Relaxed crystal structures

ZrGeO4 (P-421m), relaxed in r2SCAN:
{"group": "P-42_1m", "cell": {"a": 4.634, "c": 6.189}, "sites": [["Zr", "2c", 0, 0.5, 0.1325], ["Ge", "2c", 0, 0.5, 0.6155], ["O", "4e", 0.3151, 0.8151, 0.1493], ["O", "4e", 0.2971, 0.7971, 0.6088]]}

ZrNbO4F (Cc), relaxed in r2SCAN:
{"group": "Cc", "cell": {"a": 13.284, "b": 4.926, "c": 5.728, "beta": 105.92}, "sites": [["Zr", "4a", 0.15, 0.2727, 0.25], ["Nb", "4a", 0.8563, 0.7378, 0.7376], ["F", "4a", 0.0031, 0.0972, 0.2452], ["O", "4a", 0.1137, 0.4169, -0.074], ["O", "4a", 0.9031, 0.5443, 1.0123], ["O", "4a", 0.3081, 0.441, 0.3641], ["O", "4a", 0.7217, 0.5815, 0.6183]]}

ZrNbO4F (P2221), relaxed in r2SCAN:
{"group": "P222_1", "cell": {"a": 4.009, "b": 6.256, "c": 7.443}, "sites": [["Zr", "2c", 0, 0.4568, 0.25], ["Nb", "2a", 0.9687, 0, 0], ["F", "2a", 0.4794, 0, 0], ["O", "2c", 0, 0.0873, 0.25], ["O", "4e", 0.0068, 0.2966, 0.5531], ["O", "2d", 0.5, 0.4167, 0.25]]}
